Relaxed surfaces of BiPbCu3O4 (P2/c)

Miller indices refer to the conventional cell with roughly a = 6.0 Å, b = 8.2 Å, c = 5.9 Å, beta = 94.2°. A slab's termination, or an adsorbate's site, needn't be the most stable one. Unless it was free, the lattice is the bulk crystal's, which may come from another functional.

A (100) slab (4 Bi, 12 Cu, 16 O and 4 Pb atoms), relaxed in r2SCAN:
36
Lattice="5.897 0 0 0 8.139 0 0 0 26.6197" pbc="T T F"
Pb 4.622 3.074 7.468
O 2.771 3.106 8.63
O 5.317 4.758 8.614
Cu 1.274 2.08 8.824
Cu 4.099 6.096 8.889
O 0.041 0.732 8.978
O 3.11 7.646 9.014
Bi 1.029 7.231 9.953
Cu 2.783 3.919 10.288
Cu 5.663 4.092 10.3
Bi 3.982 0.867 10.393
O 1.954 0.419 11.345
O 5.058 7.45 11.34
Cu 4.056 5.954 11.642
Cu 1.066 1.996 11.682
O 0.068 3.501 12.026
O 2.961 4.533 12.02
Pb 0.982 5.196 13.235
Pb 3.909 2.943 13.384
O 1.929 3.606 14.6
O 4.822 4.638 14.594
Cu 3.824 6.144 14.938
Cu 0.834 2.186 14.978
O 5.73 0.689 15.28
O 2.936 7.72 15.275
Bi 0.908 7.272 16.226
Cu 5.124 4.047 16.32
Cu 2.107 4.22 16.331
Bi 3.862 0.908 16.667
O 1.781 0.493 17.605
O 4.849 7.407 17.642
Cu 0.791 2.043 17.731
Cu 3.616 6.059 17.796
O 5.47 3.381 18.006
O 2.119 5.033 17.99
Pb 0.269 5.065 19.152

A (100) slab with CO added as an adsorbate (8 Bi, 1 C, 24 Cu, 33 O and 8 Pb atoms), relaxed in r2SCAN with the first 38 atoms held:
74
Lattice="5.897 8.139 0 -5.897 8.139 0 0 0 26.6197" pbc="T T F"
Pb -1.275 3.074 6.218
Pb -1.275 11.213 6.218
O -0.58 4.758 7.364
O -3.126 11.245 7.38
O 2.771 11.245 7.38
O -0.58 12.898 7.364
Cu 1.274 2.08 7.574
Cu -1.798 6.096 7.639
Cu 4.099 6.096 7.639
Cu 1.274 10.22 7.574
O 0.041 0.732 7.728
O 0.041 8.871 7.728
O -2.787 7.646 7.764
O 3.11 7.646 7.764
Bi -4.868 7.231 8.703
Bi 1.029 7.231 8.703
Cu 2.783 3.919 9.038
Cu -0.234 4.092 9.05
Cu 2.783 12.058 9.038
Cu -0.234 12.231 9.05
Bi -1.915 9.006 9.143
Bi 3.982 9.006 9.143
O -0.839 7.45 10.09
O 5.058 7.45 10.09
O -3.943 8.558 10.095
O 1.954 8.558 10.095
Cu 1.066 1.996 10.432
Cu -1.841 5.954 10.392
Cu 4.056 5.954 10.392
Cu 1.066 10.135 10.432
O 0.068 3.501 10.776
O -2.936 4.533 10.77
O 2.961 4.533 10.77
O 0.068 11.64 10.776
Pb 0.982 5.196 11.985
Pb 0.982 13.335 11.985
Pb -1.988 2.943 12.134
Pb -1.988 11.082 12.134
O 1.948 3.604 13.347
O 1.913 11.734 13.346
O -1.092 12.795 13.336
O -1.056 4.6 13.386
Cu 0.862 2.188 13.733
Cu -2.098 6.08 13.707
Cu 3.816 6.165 13.701
Cu 0.809 10.315 13.709
O -3.019 7.651 13.982
O -0.187 8.81 13.993
O -0.183 0.753 14.112
O 2.94 7.741 14.068
Cu -0.68 3.869 15.045
Bi -5.054 7.278 14.987
Bi 0.894 7.278 14.993
Cu 2.106 4.266 15.06
Cu -0.806 12.208 15.067
Cu 2.098 12.33 15.082
Bi -2.08 9.01 15.323
Bi 3.839 9.073 15.488
O -1.092 7.412 16.336
O 4.816 7.411 16.449
O -4.098 8.536 16.365
O 1.718 8.665 16.363
Cu -2.28 6.033 16.534
Cu 0.72 10.207 16.475
Cu 3.546 6.078 16.561
O -0.319 3.032 16.657
O 2.016 5.076 16.712
O -0.482 11.558 16.761
O 2.163 13.094 16.761
Cu 1.292 2.084 17.194
Pb 0.097 4.839 17.801
Pb 0.289 13.215 17.896
C -3.472 10.67 18.506
O -2.702 10.921 19.308

A (100) slab (8 Bi, 24 Cu, 32 O and 8 Pb atoms), relaxed in r2SCAN with the first 38 atoms held:
72
Lattice="5.897 8.139 0 -5.897 8.139 0 0 0 26.6197" pbc="T T F"
Pb -1.275 3.074 6.218
Pb -1.275 11.213 6.218
O -0.58 4.758 7.364
O -3.126 11.245 7.38
O 2.771 11.245 7.38
O -0.58 12.898 7.364
Cu 1.274 2.08 7.574
Cu -1.798 6.096 7.639
Cu 4.099 6.096 7.639
Cu 1.274 10.22 7.574
O 0.041 0.732 7.728
O 0.041 8.871 7.728
O -2.787 7.646 7.764
O 3.11 7.646 7.764
Bi -4.868 7.231 8.703
Bi 1.029 7.231 8.703
Cu 2.783 3.919 9.038
Cu -0.234 4.092 9.05
Cu 2.783 12.058 9.038
Cu -0.234 12.231 9.05
Bi -1.915 9.006 9.143
Bi 3.982 9.006 9.143
O -0.839 7.45 10.09
O 5.058 7.45 10.09
O -3.943 8.558 10.095
O 1.954 8.558 10.095
Cu 1.066 1.996 10.432
Cu -1.841 5.954 10.392
Cu 4.056 5.954 10.392
Cu 1.066 10.135 10.432
O 0.068 3.501 10.776
O -2.936 4.533 10.77
O 2.961 4.533 10.77
O 0.068 11.64 10.776
Pb 0.982 5.196 11.985
Pb 0.982 13.335 11.985
Pb -1.988 2.943 12.134
Pb -1.988 11.082 12.134
O 1.902 3.544 13.329
O -1.057 4.624 13.346
O 1.929 11.743 13.337
O -1.093 12.788 13.351
Cu 0.863 2.086 13.739
Cu 3.773 6.142 13.675
Cu -2.081 6.09 13.769
Cu 0.81 10.354 13.753
O 2.863 7.721 13.965
O -0.112 0.581 14.097
O -0.217 8.896 14.119
O -3.025 7.608 14.168
Cu 2.047 4.216 15.038
Bi 0.857 7.288 15.009
Cu 2.238 12.34 15.049
Cu -0.742 3.986 15.057
Cu -0.746 12.253 15.086
Bi -5.086 7.175 15.208
Bi 3.819 9.071 15.314
Bi -2.144 9.038 15.445
O 1.788 8.657 16.346
O 4.722 7.471 16.378
Cu 3.497 6.103 16.502
O -1.027 7.517 16.466
O -4.135 8.559 16.513
Cu 0.767 10.175 16.47
Cu 0.754 1.954 16.576
Cu -2.081 6.037 16.605
O -0.468 3.288 16.749
O 2.022 5.046 16.681
O -3.463 4.863 16.756
O -0.345 11.605 16.758
Pb 0.269 4.916 17.955
Pb 1.037 12.337 18.234

A (100) slab (8 Bi, 24 Cu, 32 O and 8 Pb atoms), relaxed in HSE06+D4 with the first 38 atoms held:
72
Lattice="5.897 8.139 0 -5.897 8.139 0 0 0 26.6197" pbc="T T F"
Pb -1.275 3.074 6.218
Pb -1.275 11.213 6.218
O -0.58 4.758 7.364
O -3.126 11.245 7.38
O 2.771 11.245 7.38
O -0.58 12.898 7.364
Cu 1.274 2.08 7.574
Cu -1.798 6.096 7.639
Cu 4.099 6.096 7.639
Cu 1.274 10.22 7.574
O 0.041 0.732 7.728
O 0.041 8.871 7.728
O -2.787 7.646 7.764
O 3.11 7.646 7.764
Bi -4.868 7.231 8.703
Bi 1.029 7.231 8.703
Cu 2.783 3.919 9.038
Cu -0.234 4.092 9.05
Cu 2.783 12.058 9.038
Cu -0.234 12.231 9.05
Bi -1.915 9.006 9.143
Bi 3.982 9.006 9.143
O -0.839 7.45 10.09
O 5.058 7.45 10.09
O -3.943 8.558 10.095
O 1.954 8.558 10.095
Cu 1.066 1.996 10.432
Cu -1.841 5.954 10.392
Cu 4.056 5.954 10.392
Cu 1.066 10.135 10.432
O 0.068 3.501 10.776
O -2.936 4.533 10.77
O 2.961 4.533 10.77
O 0.068 11.64 10.776
Pb 0.982 5.196 11.985
Pb 0.982 13.335 11.985
Pb -1.988 2.943 12.134
Pb -1.988 11.082 12.134
O 1.934 3.602 13.307
O -1.072 4.634 13.297
O 1.934 11.741 13.307
O -1.072 12.773 13.297
Cu -2.073 6.168 13.529
Cu 3.824 6.168 13.529
Cu 0.856 2.141 13.576
Cu 0.856 10.28 13.576
O -0.166 0.656 13.898
O -3.003 7.727 13.872
O 2.894 7.727 13.872
O -0.166 8.795 13.898
Bi -4.999 7.28 14.864
Bi 0.898 7.28 14.864
Cu -0.755 4.034 15.014
Cu 2.128 4.231 15.03
Cu -0.755 12.173 15.014
Cu 2.128 12.37 15.03
Bi -2.057 9.036 15.223
Bi 3.84 9.036 15.223
O -1.064 7.467 16.229
O 4.833 7.467 16.229
O -4.093 8.602 16.219
O 1.804 8.602 16.219
Cu 0.793 1.99 16.452
Cu -2.298 6.137 16.507
Cu 3.599 6.137 16.507
Cu 0.793 10.129 16.452
O -0.383 3.375 16.697
O 2.152 5.039 16.694
O -0.383 11.514 16.697
O 2.152 13.178 16.694
Pb 0.343 5.014 17.84
Pb 0.343 13.153 17.84

A (100) slab with CO added as an adsorbate (8 Bi, 1 C, 24 Cu, 33 O and 8 Pb atoms), relaxed in HSE06+D4 with the first 38 atoms held:
74
Lattice="5.897 8.139 0 -5.897 8.139 0 0 0 26.6197" pbc="T T F"
Pb -1.275 3.074 6.218
Pb -1.275 11.213 6.218
O -0.58 4.758 7.364
O -3.126 11.245 7.38
O 2.771 11.245 7.38
O -0.58 12.898 7.364
Cu 1.274 2.08 7.574
Cu -1.798 6.096 7.639
Cu 4.099 6.096 7.639
Cu 1.274 10.22 7.574
O 0.041 0.732 7.728
O 0.041 8.871 7.728
O -2.787 7.646 7.764
O 3.11 7.646 7.764
Bi -4.868 7.231 8.703
Bi 1.029 7.231 8.703
Cu 2.783 3.919 9.038
Cu -0.234 4.092 9.05
Cu 2.783 12.058 9.038
Cu -0.234 12.231 9.05
Bi -1.915 9.006 9.143
Bi 3.982 9.006 9.143
O -0.839 7.45 10.09
O 5.058 7.45 10.09
O -3.943 8.558 10.095
O 1.954 8.558 10.095
Cu 1.066 1.996 10.432
Cu -1.841 5.954 10.392
Cu 4.056 5.954 10.392
Cu 1.066 10.135 10.432
O 0.068 3.501 10.776
O -2.936 4.533 10.77
O 2.961 4.533 10.77
O 0.068 11.64 10.776
Pb 0.982 5.196 11.985
Pb 0.982 13.335 11.985
Pb -1.988 2.943 12.134
Pb -1.988 11.082 12.134
O 1.927 3.56 13.318
O -1.071 4.625 13.291
O 1.941 11.748 13.287
O -1.068 12.749 13.355
Cu 3.816 6.14 13.529
Cu 0.889 2.071 13.617
Cu -2.082 6.136 13.62
Cu 0.8 10.354 13.62
O 2.859 7.694 13.806
O -0.115 0.574 13.963
O -0.281 8.944 14.002
O -3.043 7.641 14.061
Bi 0.858 7.294 14.819
Cu 2.062 4.423 14.946
Cu -0.725 4.012 14.998
Cu 2.24 12.367 14.989
Bi -5.095 7.226 15.106
Bi 3.795 9.038 15.112
Cu -0.696 12.221 15.085
Bi -2.128 9.043 15.307
O 4.676 7.508 16.192
O 1.799 8.624 16.156
O -1.01 7.554 16.337
O 1.881 5.583 16.396
O -4.16 8.577 16.396
Cu 0.757 10.115 16.405
Cu -2.135 6.14 16.549
Cu 0.766 1.992 16.555
O -0.34 3.43 16.709
O -3.47 4.92 16.686
O -0.289 11.586 16.77
Cu 3.608 6.202 17.15
Pb 0.296 5.136 17.817
Pb 1.169 12.268 18.176
C 3.931 5.627 18.82
O -1.891 13.427 19.901

A (100) slab with CO added as an adsorbate (8 Bi, 1 C, 24 Cu, 33 O and 8 Pb atoms), relaxed in HSE06+D4 with the first 38 atoms held:
74
Lattice="5.897 8.139 0 -5.897 8.139 0 0 0 26.6197" pbc="T T F"
Pb -1.275 3.074 6.218
Pb -1.275 11.213 6.218
O -0.58 4.758 7.364
O -3.126 11.245 7.38
O 2.771 11.245 7.38
O -0.58 12.898 7.364
Cu 1.274 2.08 7.574
Cu -1.798 6.096 7.639
Cu 4.099 6.096 7.639
Cu 1.274 10.22 7.574
O 0.041 0.732 7.728
O 0.041 8.871 7.728
O -2.787 7.646 7.764
O 3.11 7.646 7.764
Bi -4.868 7.231 8.703
Bi 1.029 7.231 8.703
Cu 2.783 3.919 9.038
Cu -0.234 4.092 9.05
Cu 2.783 12.058 9.038
Cu -0.234 12.231 9.05
Bi -1.915 9.006 9.143
Bi 3.982 9.006 9.143
O -0.839 7.45 10.09
O 5.058 7.45 10.09
O -3.943 8.558 10.095
O 1.954 8.558 10.095
Cu 1.066 1.996 10.432
Cu -1.841 5.954 10.392
Cu 4.056 5.954 10.392
Cu 1.066 10.135 10.432
O 0.068 3.501 10.776
O -2.936 4.533 10.77
O 2.961 4.533 10.77
O 0.068 11.64 10.776
Pb 0.982 5.196 11.985
Pb 0.982 13.335 11.985
Pb -1.988 2.943 12.134
Pb -1.988 11.082 12.134
O 1.959 3.62 13.32
O -1.053 4.604 13.321
O 1.93 11.744 13.31
O -1.082 12.785 13.292
Cu -2.079 6.123 13.523
Cu 0.884 2.168 13.62
Cu 3.837 6.193 13.552
Cu 0.857 10.273 13.557
O -3.032 7.679 13.808
O 2.933 7.76 13.933
O -0.151 8.772 13.852
O -0.171 0.724 13.98
Bi -5.027 7.293 14.86
Bi 0.92 7.294 14.876
Cu -0.691 3.902 14.991
Cu 2.139 4.274 15.034
Cu -0.778 12.191 15.012
Cu 2.127 12.36 15.036
Bi -2.065 9.007 15.118
Bi 3.857 9.064 15.321
O -1.086 7.472 16.171
O -4.047 8.542 16.192
O 1.763 8.646 16.234
O 4.834 7.46 16.3
Cu -2.311 6.146 16.486
Cu 3.551 6.158 16.547
Cu 0.736 10.16 16.456
O -0.276 3.139 16.623
O 2.073 5.083 16.698
O -0.425 11.557 16.706
O 2.179 13.145 16.709
Cu 1.302 2.067 17.06
Pb 0.21 4.867 17.799
Pb 0.344 13.194 17.828
C -3.373 10.571 18.373
O -2.548 10.728 19.129
